Relaxed point defects in LuGaO3 (Pnma)

Each is one defect in a periodic cell, named by the atoms that it adds and removes. Nearby atoms may have rearranged, and its site needn't be the most stable one. Unless it was free, the lattice is the bulk crystal's, which may come from another functional.

One interstitial Ga atom (Ga17Lu16O48, charge +3), loosely relaxed in r2SCAN:
81
Lattice="0 0 10.3525 -5.4981 -7.4937 5.1762 5.4981 -7.4937 5.1762" pbc="T T T"
Ga -0.021 -0.049 2.611
O 0.226 -1.977 3.246
O 1.791 -4.159 3.52
O -1.147 -4.452 4.376
Lu 0.818 -5.551 4.875
Lu -0.376 -1.858 5.34
Ga -1.527 -6.067 5.625
O 2.731 -5.616 5.765
O 1.091 -7.87 6.139
O -3.148 -5.478 6.054
O 1.118 -3.369 6.109
O -4.499 -8.103 6.22
O -1.78 -7.856 6.592
O 3.848 -7.996 6.785
O -1.649 -3.233 6.797
O -0.319 -5.646 6.983
Lu -3.127 -9.41 7.72
Lu 2.366 -9.359 7.68
Ga 0.004 -3.739 7.739
Ga 0.026 -11.213 7.755
Ga 0.065 -7.479 7.766
Lu 3.189 -5.642 7.9
Lu -2.432 -5.57 8.185
O 0.203 -9.328 8.331
O 0.303 -1.879 8.377
O 1.699 -7.064 8.736
O 1.639 -4.269 8.709
O 1.694 -11.661 8.802
O -3.836 -7.133 8.776
O -1.031 -11.662 9.315
O -1.046 -7.035 9.317
O 4.448 -7.101 9.375
O -1.048 -4.176 9.377
O -2.485 -9.353 9.794
O 3.004 -9.358 9.755
Lu 0.34 -13.078 10.267
Ga -2.604 -11.213 10.334
Ga 2.773 -7.496 10.347
Lu 0.432 -5.621 10.287
Ga 2.771 -3.794 10.326
Ga 2.666 -11.124 10.405
Lu -0.338 -9.292 10.448
Ga -2.75 -7.519 10.372
Lu -0.422 -2 10.434
O -2.949 -5.616 10.831
O 2.577 -5.63 10.919
O 1.081 -7.858 11.324
O 1.08 -3.37 11.317
O 1.066 -10.692 11.381
O -4.389 -7.945 11.388
O -1.602 -10.794 11.92
O -1.677 -7.88 11.972
O 3.845 -7.888 11.964
O -1.697 -3.381 12.022
O -0.187 -13.144 12.373
O -0.207 -5.613 12.413
Lu -3.117 -9.443 12.692
Ga 0.013 -11.225 12.947
Lu 2.379 -9.311 12.853
Ga 0.028 -7.487 12.922
Ga 0.019 -3.764 12.92
Ga -5.465 -7.516 12.968
Lu -2.399 -5.596 12.956
Lu 3.251 -5.646 12.976
O 0.239 -9.321 13.543
O 1.775 -7.053 13.905
O 1.625 -11.626 13.996
O -3.808 -6.979 14.026
O -1.069 -11.718 14.514
O 4.48 -7.077 14.543
O -1.011 -7.107 14.572
O -2.479 -9.51 14.773
O 2.974 -9.381 14.949
Lu 0.356 -13.135 15.417
Ga -3.098 -7.944 15.423
Ga 2.848 -7.532 15.545
Ga 2.703 -11.192 15.577
Lu -0.358 -9.351 15.624
O 1.095 -10.758 16.557
O -1.656 -10.763 17.085
O -0.127 -13.111 17.53

One interstitial Ga atom (Ga17Lu16O48, charge +1), loosely relaxed in r2SCAN:
81
Lattice="0 0 10.3525 -5.4981 -7.4937 5.1762 5.4981 -7.4937 5.1762" pbc="T T T"
Ga -0.002 -3.735 2.593
O 0.224 -1.912 3.2
O 1.762 -4.131 3.543
O -1.071 -4.21 4.235
Lu 0.634 -5.482 4.993
Ga 2.806 -7.482 5.183
Lu -0.395 -1.887 5.268
Ga -1.855 -6.628 5.732
O 2.647 -5.595 5.773
O 1.098 -3.346 6.122
O -4.579 -8.131 6.188
O 1.133 -7.923 6.198
O -3.065 -5.276 6.201
O 3.814 -7.938 6.789
O -1.603 -3.133 6.805
O -1.511 -8.074 6.947
O -0.422 -5.681 6.969
Lu -3.129 -9.406 7.69
Lu 2.372 -9.331 7.675
Ga -0.009 -3.734 7.733
Ga 0.026 -11.217 7.787
Ga 0.067 -7.511 7.832
Ga 5.475 -7.521 7.762
Lu 3.176 -5.632 7.873
Lu -2.377 -5.517 8.222
O 0.286 -1.874 8.386
O 0.305 -9.389 8.463
O -3.809 -7.092 8.729
O 1.612 -4.289 8.694
O 1.705 -11.754 8.845
O 1.694 -7.042 8.752
O -1.023 -11.694 9.349
O 4.428 -7.073 9.344
O -1.025 -7.013 9.423
O -1.054 -4.145 9.394
O -2.488 -9.355 9.791
O 2.981 -9.339 9.759
Lu 0.416 -13.082 10.267
Ga -2.627 -11.235 10.327
Ga 2.763 -7.479 10.338
Lu 0.435 -5.587 10.289
Ga 2.764 -3.79 10.31
Ga 2.742 -11.145 10.421
Ga -2.753 -7.501 10.36
Lu -0.484 -2.006 10.432
Lu -0.355 -9.277 10.503
O -2.976 -5.602 10.886
O 2.569 -5.616 10.921
O -4.454 -7.953 11.254
O 1.088 -7.841 11.339
O 1.064 -3.362 11.306
O 1.076 -10.646 11.392
O -1.631 -10.791 11.93
O 3.816 -7.876 11.935
O -1.683 -7.866 11.994
O -1.717 -3.343 11.989
O -0.198 -13.117 12.342
O -0.202 -5.584 12.373
Lu -3.16 -9.405 12.633
Ga 0.014 -11.207 12.942
Lu 2.365 -9.288 12.85
Ga 5.439 -7.509 12.88
Ga 0.082 -7.447 12.946
Lu -2.345 -5.609 13.009
Lu 3.205 -5.591 13.002
O 0.231 -9.316 13.546
O -3.917 -7.057 13.662
O 1.818 -7.033 13.897
O 1.614 -11.619 14.02
O -1.074 -11.724 14.505
O 4.487 -7.062 14.551
O -0.716 -6.993 14.602
O -2.511 -9.535 14.724
O 2.935 -9.367 14.948
Ga -3.343 -7.955 15.168
Lu 0.35 -13.143 15.408
Ga 2.654 -11.179 15.605
Lu -0.382 -9.321 15.636
O 1.062 -10.738 16.583
O -1.68 -10.789 17.095
O -0.213 -13.074 17.477

One interstitial Ga atom (Ga17Lu16O48, charge +2, atomic moments summing to 0.9 μB), loosely relaxed in r2SCAN:
81
Lattice="0 0 10.3525 -5.4981 -7.4937 5.1762 5.4981 -7.4937 5.1762" pbc="T T T"
Ga 0.017 -3.724 2.582
Ga 0.004 -0.018 2.606
O 0.244 -1.896 3.194
O 1.773 -4.127 3.54
O -1.044 -4.156 4.229
Lu 0.622 -5.47 4.964
Ga 2.785 -7.49 5.187
Lu -0.383 -1.87 5.272
Ga -1.767 -6.68 5.767
O 2.63 -5.604 5.778
O -3.042 -5.404 6.066
O 1.094 -3.352 6.135
O -4.523 -8.09 6.196
O 1.105 -7.944 6.164
O 3.826 -7.947 6.793
O -1.603 -3.19 6.834
O -1.517 -8.149 6.868
O -0.428 -5.73 6.944
Lu -3.112 -9.441 7.72
Lu 2.378 -9.348 7.702
Ga 0.036 -11.235 7.784
Ga 0.077 -7.531 7.812
Ga 0.022 -3.704 7.764
Lu 3.19 -5.663 7.874
Lu -2.375 -5.484 8.185
O 0.285 -9.39 8.434
O 0.386 -1.827 8.462
O -3.784 -7.08 8.739
O 1.71 -7.075 8.74
O 1.628 -4.308 8.694
O 1.726 -11.685 8.82
O -1.023 -11.689 9.337
O 4.455 -7.092 9.372
O -1.028 -7.009 9.368
O -1.032 -4.138 9.387
O -2.486 -9.363 9.829
O 2.988 -9.341 9.789
Lu 0.401 -13.069 10.259
Ga -2.619 -11.26 10.321
Lu 0.436 -5.606 10.278
Ga 2.766 -3.809 10.308
Ga 2.765 -11.163 10.41
Ga -2.723 -7.487 10.353
Ga 2.776 -7.485 10.353
Lu -0.329 -9.312 10.491
Lu -0.495 -1.978 10.478
O -2.944 -5.598 10.874
O 2.566 -5.633 10.919
O -4.414 -7.945 11.323
O 1.093 -7.864 11.337
O 1.092 -3.33 11.303
O 1.098 -10.709 11.389
O -1.602 -10.827 11.914
O -1.666 -7.869 11.979
O 3.838 -7.893 11.964
O -1.697 -3.334 11.983
O -0.176 -13.136 12.353
O -0.181 -5.574 12.361
Lu -3.112 -9.436 12.584
Lu 2.365 -9.303 12.843
Ga 0.02 -11.228 12.945
Ga 0.063 -7.451 12.933
Ga 5.484 -7.494 12.92
Lu -2.328 -5.561 13.002
Lu 3.205 -5.616 12.997
O 0.226 -9.312 13.535
O -3.899 -6.915 13.842
O 1.753 -7.015 13.918
O 1.627 -11.603 14.01
O -1.054 -11.734 14.513
O -0.899 -6.892 14.521
O 4.467 -7.059 14.559
O -2.443 -9.554 14.688
O 2.94 -9.366 14.938
Ga -3.374 -8.075 15.145
Lu 0.375 -13.148 15.424
Ga 2.684 -11.182 15.593
Lu -0.342 -9.425 15.633
O 1.087 -10.782 16.583
O -1.669 -10.829 17.09
O -0.192 -13.096 17.497

O in place of one Lu atom (Ga16Lu15O49, charge +1), loosely relaxed in r2SCAN:
80
Lattice="0 0 10.3525 -5.4981 -7.4937 5.1762 5.4981 -7.4937 5.1762" pbc="T T T"
Ga -0.019 -3.749 2.61
O 0.205 -1.834 3.185
O 1.666 -4.188 3.582
O -1.072 -4.173 4.209
Lu 0.381 -5.621 5.107
Ga -2.745 -7.492 5.178
Ga 2.753 -3.755 5.154
Ga -2.748 -3.745 5.181
Lu -0.363 -1.946 5.292
O 2.569 -5.619 5.715
O -2.961 -5.623 5.795
O -4.427 -7.947 6.095
O 1.077 -7.862 6.184
O 1.076 -3.386 6.184
O -1.638 -7.99 6.749
O 3.864 -7.848 6.805
O -1.646 -3.271 6.756
O -0.235 -5.626 7.202
Lu 2.401 -9.282 7.649
Lu -3.124 -9.349 7.696
Ga -5.362 -7.434 7.741
Ga 0.029 -11.028 7.808
Ga -0.005 -7.477 7.793
Lu 3.144 -5.611 7.805
Ga -0.009 -3.772 7.795
Ga 0.021 -0.216 7.81
Lu -2.364 -5.615 7.921
O 0.268 -9.286 8.466
O 0.264 -1.958 8.461
O -3.682 -7.215 8.637
O 1.639 -11.717 8.731
O 1.737 -7.037 8.769
O 1.707 -4.208 8.765
O -1.051 -11.774 9.21
O -1.059 -7.067 9.395
O 4.456 -6.951 9.436
O -1.064 -4.175 9.4
O 3.022 -9.317 9.743
O -2.514 -9.414 9.79
Lu 0.42 -13.111 10.234
Lu 0.353 -5.622 10.267
Ga 2.677 -7.509 10.419
Ga -2.885 -7.427 10.387
Ga 2.694 -3.741 10.394
Lu -0.424 -9.295 10.538
Lu -0.423 -1.952 10.531
O -2.949 -5.624 10.967
O 2.51 -5.621 10.98
O 1.067 -10.795 11.281
O -4.399 -8.092 11.433
O 1.073 -7.933 11.389
O 1.084 -3.307 11.388
O -1.64 -10.878 11.954
O -1.697 -7.941 11.972
O 3.852 -7.926 11.96
O -1.692 -3.301 11.973
O -0.179 -13.117 12.35
O -0.218 -5.619 12.362
Lu -3.1 -9.452 12.822
Ga 0.119 -11.302 12.942
Lu 2.373 -9.396 12.884
Ga -0.02 -7.489 12.965
Lu -2.359 -5.622 13.02
Lu 3.072 -5.623 13.064
O 0.208 -9.39 13.527
O 1.808 -11.52 13.824
O -3.868 -7.011 13.902
O 1.663 -7.048 13.941
O 4.444 -6.966 14.397
O -1.11 -11.705 14.519
O -1.076 -7.061 14.559
O -2.491 -9.405 14.92
O 2.983 -9.32 14.979
O -0.198 -13.181 15.388
Ga 2.756 -7.484 15.515
Ga 2.608 -11.313 15.568
Lu -0.364 -9.317 15.629
O -0.347 -13.165 16.61
O 1.1 -10.65 16.611
O -1.632 -10.837 17.123

O in place of one Lu atom (Ga16Lu15O49, charge -1), loosely relaxed in r2SCAN:
80
Lattice="0 0 10.3525 -5.4981 -7.4937 5.1762 5.4981 -7.4937 5.1762" pbc="T T T"
O 0.204 -1.921 3.164
O 1.676 -4.245 3.553
O -1.087 -4.222 4.184
Lu 0.405 -5.622 5.141
Ga 2.757 -3.784 5.147
Ga -2.774 -7.498 5.205
Lu -0.406 -1.89 5.253
O -2.972 -5.62 5.808
O 2.566 -5.623 5.795
O 1.029 -7.841 6.139
O 1.028 -3.407 6.136
O -4.456 -7.932 6.17
O 3.843 -7.929 6.707
O -1.657 -7.985 6.753
O -1.654 -3.254 6.752
O -0.307 -5.622 7.215
Lu -3.157 -9.372 7.644
Lu 2.386 -9.263 7.686
Ga 0.04 -11.133 7.758
Ga -0.045 -7.49 7.784
Ga -5.465 -7.448 7.849
Ga -0.046 -3.754 7.785
Ga 0.043 -0.113 7.762
Lu -2.426 -5.626 7.931
Lu 3.212 -5.623 7.944
O 0.232 -9.319 8.437
O 0.233 -1.927 8.438
O -3.71 -7.236 8.661
O 1.648 -7.045 8.746
O 1.648 -4.198 8.744
O 1.656 -11.699 8.787
O -1.057 -11.766 9.245
O 4.334 -7.158 9.282
O -1.135 -7.036 9.426
O -1.14 -4.215 9.422
O -2.511 -9.437 9.724
O 2.94 -9.392 9.79
Lu 0.395 -5.623 10.215
Lu 0.386 -13.115 10.269
Ga 2.776 -7.484 10.344
Ga 2.724 -11.237 10.381
Ga -2.884 -7.586 10.351
Lu -0.412 -9.337 10.525
Lu -0.412 -1.902 10.526
O 2.516 -5.621 10.938
O -3.315 -5.624 11.022
O 1.041 -10.803 11.342
O 1.071 -7.907 11.342
O 1.069 -3.335 11.342
O -4.361 -8.18 11.448
O -1.653 -10.811 11.875
O -1.732 -7.923 11.957
O 3.842 -7.897 11.96
O -1.732 -3.326 11.955
O -0.306 -5.622 12.282
O -0.181 -13.115 12.355
Lu 2.341 -9.361 12.822
Lu -3.11 -9.484 12.863
Ga -0.014 -7.462 12.935
Ga -0.013 -3.782 12.935
Ga 0.035 -11.289 13.023
Lu 3.161 -5.631 13.003
Lu -2.365 -5.62 13.149
O 0.203 -9.323 13.515
O 1.789 -11.502 13.833
O 1.676 -7.007 13.908
O -3.845 -7.031 13.968
O 4.445 -6.984 14.434
O -1.169 -11.571 14.452
O -1.088 -7.023 14.536
O 2.988 -9.304 14.903
O -2.562 -9.342 14.968
Ga -2.724 -11.254 15.522
Ga 2.614 -11.155 15.525
Ga 2.756 -7.463 15.506
Lu -0.409 -9.354 15.605
O 0.645 -13.122 16.07
O 1.134 -10.563 16.618
O -1.655 -10.835 17.131
O 0.071 -13.118 17.389

O in place of one Lu atom (Ga16Lu15O49, charge -3), loosely relaxed in r2SCAN:
80
Lattice="0 0 10.3525 -5.4981 -7.4937 5.1762 5.4981 -7.4937 5.1762" pbc="T T T"
Ga -0.008 -3.757 2.606
O 0.226 -1.893 3.211
O 1.696 -4.195 3.57
O -1.057 -4.229 4.189
Lu 0.405 -5.637 5.071
Ga -2.736 -7.518 5.195
Ga -2.717 -3.781 5.197
Lu -0.376 -1.849 5.298
O 2.537 -5.636 5.738
O -2.963 -5.641 5.832
O 1.059 -7.903 6.144
O -4.443 -7.938 6.179
O 1.084 -3.359 6.164
O -1.582 -3.256 6.721
O -1.649 -8.001 6.756
O 3.798 -7.924 6.766
O -0.247 -5.657 7.147
Lu -3.14 -9.359 7.696
Lu 2.4 -9.355 7.709
Ga -0.012 -7.545 7.756
Lu 3.113 -5.779 7.835
Ga 0.001 -3.761 7.783
Ga -5.447 -7.432 7.871
Lu -2.331 -5.673 7.93
O 0.232 -9.404 8.37
O 0.262 -1.889 8.401
O -3.698 -7.212 8.647
O 1.732 -11.71 8.781
O 1.644 -7.121 8.769
O 1.583 -4.297 8.768
O 4.339 -7.147 9.303
O -1.056 -11.663 9.386
O -1.062 -7.117 9.359
O -1.041 -4.201 9.388
O -2.538 -9.379 9.775
O 2.976 -9.404 9.806
Lu 0.409 -13.125 10.195
Lu 0.336 -5.689 10.243
Ga -2.727 -11.251 10.359
Ga 2.788 -7.477 10.376
Ga -2.882 -7.445 10.376
Ga 2.607 -3.765 10.443
Lu -0.419 -9.382 10.463
Lu -0.428 -1.856 10.474
O -2.872 -5.626 10.924
O 2.418 -5.656 11.038
O 1.085 -10.812 11.299
O 1.071 -7.963 11.342
O -4.351 -8.083 11.434
O 1.041 -3.27 11.38
O -1.619 -10.784 11.917
O -1.683 -7.932 11.966
O 3.849 -7.924 11.969
O -1.655 -3.298 11.963
O -0.22 -13.116 12.327
O -0.221 -5.633 12.354
Lu -3.091 -9.43 12.849
Lu 2.388 -9.398 12.819
Ga -5.438 -7.473 12.909
Ga 0.01 -7.513 12.944
Ga 0.162 -11.335 12.957
Lu -2.361 -5.642 13.002
Lu 3.204 -5.623 13.053
O 0.237 -9.374 13.519
O 1.97 -11.506 13.706
O 1.697 -7.055 13.917
O -3.773 -7.06 13.963
O -1.614 -11.776 14.371
O -1.05 -7.068 14.548
O 4.451 -7.109 14.578
O -0.235 -11.627 14.837
O 2.974 -9.366 14.919
O -2.526 -9.384 14.959
Ga 2.655 -11.307 15.516
Ga 2.748 -7.522 15.505
Lu -0.354 -9.433 15.633
O 1.218 -10.645 16.64
O -1.682 -10.843 17.125
O -0.178 -13.133 17.724
Ga 0.061 -11.303 18.052

O in place of one Lu atom (Ga16Lu15O49, charge -5), relaxed in r2SCAN:
80
Lattice="0 0 10.3525 -5.4981 -7.4937 5.1762 5.4981 -7.4937 5.1762" pbc="T T T"
Ga -0.034 -3.716 2.646
O 0.216 -1.918 3.227
O 1.717 -4.183 3.586
O -1.086 -4.186 4.267
Lu 0.407 -5.624 5.067
Ga -2.816 -7.555 5.234
Ga 2.752 -7.478 5.197
Ga 2.748 -3.764 5.195
Lu -0.436 -1.779 5.287
O -3.034 -5.622 5.804
O 2.504 -5.621 5.845
O -4.535 -7.975 6.064
O 1.014 -7.907 6.134
O 1.013 -3.333 6.134
O -1.652 -8.104 6.698
O -1.65 -3.135 6.695
O 3.812 -7.913 6.768
O -0.391 -5.621 7.1
Lu 2.348 -9.328 7.617
Lu -3.14 -9.469 7.722
Ga -0.061 -7.475 7.738
Ga -0.063 -3.769 7.736
Ga -5.451 -7.463 7.81
Lu -2.571 -5.624 7.947
Lu 3.214 -5.619 7.963
O 0.19 -9.388 8.354
O -3.631 -7.479 8.394
O 0.189 -1.854 8.355
O 1.635 -7.059 8.688
O 1.639 -4.176 8.683
O 1.701 -11.682 8.777
O 4.347 -7.155 9.285
O -1.105 -7.097 9.326
O -1.103 -4.149 9.327
O -1.104 -11.675 9.357
O 2.922 -9.356 9.731
O -2.578 -9.407 9.811
O -3.953 -5.619 9.752
Lu 0.363 -13.108 10.185
Ga 2.698 -7.466 10.294
Ga -3.052 -7.16 10.337
Ga 2.7 -3.779 10.294
Ga 2.686 -11.181 10.41
Lu 0.113 -5.625 10.429
Lu -0.504 -9.3 10.455
Lu -0.502 -1.947 10.456
O 2.408 -5.622 10.893
O 0.955 -10.777 11.229
O -2.123 -5.625 11.213
O 1.028 -7.898 11.34
O 1.026 -3.351 11.339
O -4.365 -8.033 11.423
O -1.686 -10.828 11.942
O 3.805 -7.834 11.923
O -1.643 -8.011 12.027
O -1.643 -3.237 12.024
O -0.18 -13.117 12.309
O -0.052 -5.624 12.62
Lu -3.149 -9.416 12.795
Lu 2.364 -9.267 12.904
Ga 0.05 -11.276 12.986
Ga -0.035 -7.531 12.997
Lu 3.174 -5.622 12.96
Lu -2.278 -5.624 13.26
O 1.872 -11.26 13.561
O 0.221 -9.329 13.579
O 1.719 -7.062 13.939
O -3.801 -7.051 13.959
O -1.149 -11.583 14.46
O 4.396 -7.056 14.539
O -1.085 -7.063 14.621
O -2.576 -9.381 14.909
O 2.923 -9.33 14.989
Ga 2.45 -11.576 15.513
Lu -0.436 -9.46 15.637
O 1.131 -10.703 16.593
O -1.692 -10.9 17.097
O -0.187 -13.115 17.705
Ga 0.032 -14.942 18.092
Ga 0.032 -11.287 18.086

O in place of one Lu atom (Ga16Lu15O49, charge +2, atomic moments summing to 0.8 μB), loosely relaxed in r2SCAN:
80
Lattice="0 0 10.3525 -5.4981 -7.4937 5.1762 5.4981 -7.4937 5.1762" pbc="T T T"
Ga -0.025 -3.744 2.604
O 0.2 -1.839 3.185
O 1.653 -4.192 3.58
O -1.086 -4.187 4.196
Lu 0.383 -5.624 5.116
Ga -2.749 -7.499 5.192
Ga 2.752 -7.479 5.168
Ga 2.751 -3.759 5.155
Lu -0.361 -1.942 5.293
O 2.563 -5.618 5.717
O -2.962 -5.621 5.776
O -4.423 -7.941 6.111
O 1.077 -7.875 6.179
O 1.077 -3.38 6.183
O -1.636 -7.992 6.751
O 3.861 -7.845 6.809
O -1.644 -3.275 6.76
O -0.24 -5.627 7.215
Lu -3.13 -9.363 7.673
Lu 2.403 -9.274 7.667
Ga 0.021 -11.028 7.817
Ga -0.005 -7.477 7.789
Ga -5.369 -7.436 7.752
Lu 3.136 -5.61 7.799
Ga -0.011 -3.775 7.797
Ga 0.01 -0.22 7.823
Lu -2.375 -5.615 7.909
O 0.268 -9.28 8.467
O 0.264 -1.966 8.465
O -3.681 -7.217 8.644
O 1.631 -11.71 8.737
O 1.734 -7.042 8.772
O 1.697 -4.206 8.769
O -1.055 -11.767 9.224
O -1.081 -7.057 9.415
O 4.466 -6.95 9.443
O -1.089 -4.192 9.423
O -2.507 -9.422 9.77
O 3.021 -9.318 9.759
Lu 0.401 -13.112 10.244
Lu 0.379 -5.624 10.248
Ga 2.746 -11.228 10.367
Ga -2.856 -7.541 10.351
Ga 2.687 -7.501 10.421
Ga 2.693 -3.747 10.397
Lu -0.411 -9.315 10.545
Lu -0.41 -1.928 10.544
O -2.901 -5.623 10.942
O 2.524 -5.621 10.982
O 1.072 -10.795 11.292
O -4.391 -8.079 11.434
O 1.07 -7.924 11.384
O 1.08 -3.31 11.388
O -1.644 -10.873 11.947
O -1.703 -7.95 11.96
O 3.857 -7.927 11.961
O -1.697 -3.285 11.964
O -0.259 -5.617 12.332
O -0.178 -13.114 12.363
Lu -3.096 -9.455 12.843
Ga 0.116 -11.294 12.941
Lu 2.366 -9.385 12.864
Ga -0.02 -7.488 12.958
Lu -2.351 -5.623 13.118
Lu 3.085 -5.619 13.077
O 0.203 -9.378 13.519
O 1.807 -11.516 13.83
O -3.877 -7.02 13.911
O 1.653 -7.037 13.939
O 4.438 -6.974 14.412
O -1.14 -11.645 14.473
O -1.091 -7.046 14.544
O -2.502 -9.398 14.94
O 2.991 -9.311 14.961
O -0.182 -13.232 15.347
Ga 2.64 -11.199 15.534
Lu -0.365 -9.327 15.621
O -0.274 -13.198 16.585
O 1.107 -10.669 16.608
O -1.626 -10.85 17.121

O in place of one Lu atom (Ga16Lu15O49, charge -2, atomic moments summing to 0.9 μB), loosely relaxed in r2SCAN:
80
Lattice="0 0 10.3525 -5.4981 -7.4937 5.1762 5.4981 -7.4937 5.1762" pbc="T T T"
Ga -0.006 -3.765 2.601
O 0.221 -1.909 3.176
O 1.683 -4.221 3.573
O -1.077 -4.213 4.193
Lu 0.396 -5.622 5.12
Ga -2.765 -7.484 5.192
Ga 2.755 -3.761 5.159
Lu -0.403 -1.865 5.26
O -2.982 -5.622 5.838
O 2.55 -5.622 5.793
O 1.036 -7.872 6.143
O 1.036 -3.372 6.144
O -4.458 -7.933 6.154
O -1.651 -7.987 6.747
O 3.844 -7.932 6.7
O -1.651 -3.259 6.747
O -0.293 -5.623 7.18
Lu -3.146 -9.351 7.662
Lu 2.397 -9.277 7.667
Ga 0.03 -11.143 7.772
Ga -0.027 -7.489 7.773
Ga -5.459 -7.443 7.843
Ga -0.027 -3.756 7.773
Ga 0.029 -0.102 7.772
Lu 3.191 -5.622 7.936
Lu -2.396 -5.622 7.967
O 0.241 -9.333 8.425
O 0.241 -1.912 8.426
O -3.715 -7.219 8.652
O 1.651 -7.045 8.743
O 1.651 -4.201 8.743
O 1.66 -11.722 8.77
O 4.304 -7.181 9.249
O -1.065 -11.743 9.28
O -1.077 -7.069 9.386
O -1.076 -4.177 9.386
O -2.525 -9.397 9.745
O 2.941 -9.405 9.776
Lu 0.374 -5.623 10.227
Lu 0.391 -13.117 10.259
Ga 2.765 -7.491 10.34
Ga 2.733 -11.254 10.367
Ga -2.901 -7.45 10.383
Lu -0.424 -9.321 10.509
Lu -0.425 -1.925 10.51
O 2.516 -5.623 10.943
O -2.901 -5.623 10.957
O 1.04 -10.805 11.331
O 1.08 -7.918 11.351
O 1.08 -3.327 11.352
O -4.364 -8.13 11.453
O -1.654 -10.806 11.877
O 3.841 -7.92 11.95
O -1.694 -7.94 11.972
O -1.694 -3.306 11.971
O -0.2 -13.116 12.346
O -0.219 -5.623 12.334
Lu -3.101 -9.461 12.844
Lu 2.353 -9.388 12.838
Ga 0.039 -11.295 13.019
Ga -0.005 -7.48 12.953
Lu -2.361 -5.624 13.035
Lu 3.137 -5.621 13.028
O 0.221 -9.335 13.53
O 1.784 -11.519 13.828
O -3.838 -7.018 13.946
O 1.683 -7.022 13.925
O -1.194 -11.557 14.425
O -1.077 -7.033 14.545
O 4.431 -6.994 14.455
O 2.973 -9.342 14.921
O -2.557 -9.335 14.954
Ga -2.733 -11.248 15.517
Ga 2.755 -7.483 15.511
Ga 2.596 -11.289 15.559
Lu -0.403 -9.38 15.613
O 0.145 -13.117 16.103
O 1.134 -10.609 16.628
O -1.658 -10.82 17.127
O -0.12 -13.117 17.459

O in place of one Lu atom (Ga16Lu15O49, charge -4, atomic moments summing to 0.9 μB), loosely relaxed in r2SCAN:
80
Lattice="0 0 10.3525 -5.4981 -7.4937 5.1762 5.4981 -7.4937 5.1762" pbc="T T T"
Ga -0.037 -3.727 2.614
O 0.189 -1.916 3.207
O 1.702 -4.182 3.575
O -1.103 -4.199 4.225
Lu 0.397 -5.622 5.064
Ga -2.804 -7.536 5.229
Ga 2.735 -7.484 5.184
Ga 2.734 -3.76 5.183
Lu -0.434 -1.791 5.283
O -3.025 -5.622 5.817
O 2.5 -5.622 5.825
O -4.514 -7.968 6.097
O 1.01 -7.894 6.126
O 1.01 -3.349 6.126
O -1.657 -8.079 6.698
O -1.657 -3.165 6.698
O 3.795 -7.91 6.764
O -0.383 -5.622 7.113
Lu 2.338 -9.315 7.641
Lu -3.169 -9.42 7.689
Ga -0.062 -7.489 7.73
Ga -0.062 -3.755 7.73
Ga -5.479 -7.469 7.806
Lu -2.516 -5.622 7.974
Lu 3.2 -5.622 7.953
O 0.192 -9.383 8.352
O 0.193 -1.861 8.352
O -3.67 -7.399 8.458
O 1.62 -7.047 8.709
O 1.619 -4.197 8.709
O 1.686 -11.686 8.787
O -1.106 -7.101 9.315
O 4.345 -7.145 9.291
O -1.106 -4.144 9.316
O -1.099 -11.654 9.375
O 2.918 -9.36 9.745
O -2.577 -9.384 9.788
O -3.765 -5.62 10.027
Lu 0.352 -13.114 10.189
Ga 2.71 -7.464 10.311
Ga 2.711 -3.78 10.311
Ga 2.694 -11.202 10.405
Lu -0.476 -9.344 10.441
Ga -2.91 -7.364 10.354
Lu 0.177 -5.622 10.356
Lu -0.475 -1.899 10.442
O 2.413 -5.622 10.909
O -2.099 -5.624 11.175
O 0.982 -10.772 11.271
O 1.022 -7.914 11.33
O 1.021 -3.331 11.33
O -4.367 -8.052 11.425
O -1.704 -10.83 11.94
O 3.795 -7.859 11.934
O -1.671 -8.023 11.971
O -1.672 -3.223 11.971
O -0.187 -13.116 12.322
O -0.097 -5.622 12.542
Lu -3.16 -9.423 12.818
Lu 2.329 -9.316 12.866
Ga 0.019 -11.268 12.981
Ga -0.037 -7.518 12.966
Lu 3.164 -5.622 12.967
Lu -2.32 -5.622 13.231
O 1.828 -11.337 13.632
O 0.19 -9.328 13.559
O 1.702 -7.062 13.928
O -3.813 -7.049 13.965
O -1.152 -11.594 14.467
O 4.401 -7.083 14.553
O -1.104 -7.046 14.577
O -2.581 -9.378 14.921
O 2.922 -9.354 14.964
Ga 2.588 -11.372 15.53
Lu -0.435 -9.451 15.635
O 1.13 -10.684 16.599
O -1.703 -10.878 17.11
O -0.205 -13.116 17.718
Ga 0.023 -14.946 18.078
Ga 0.022 -11.285 18.076
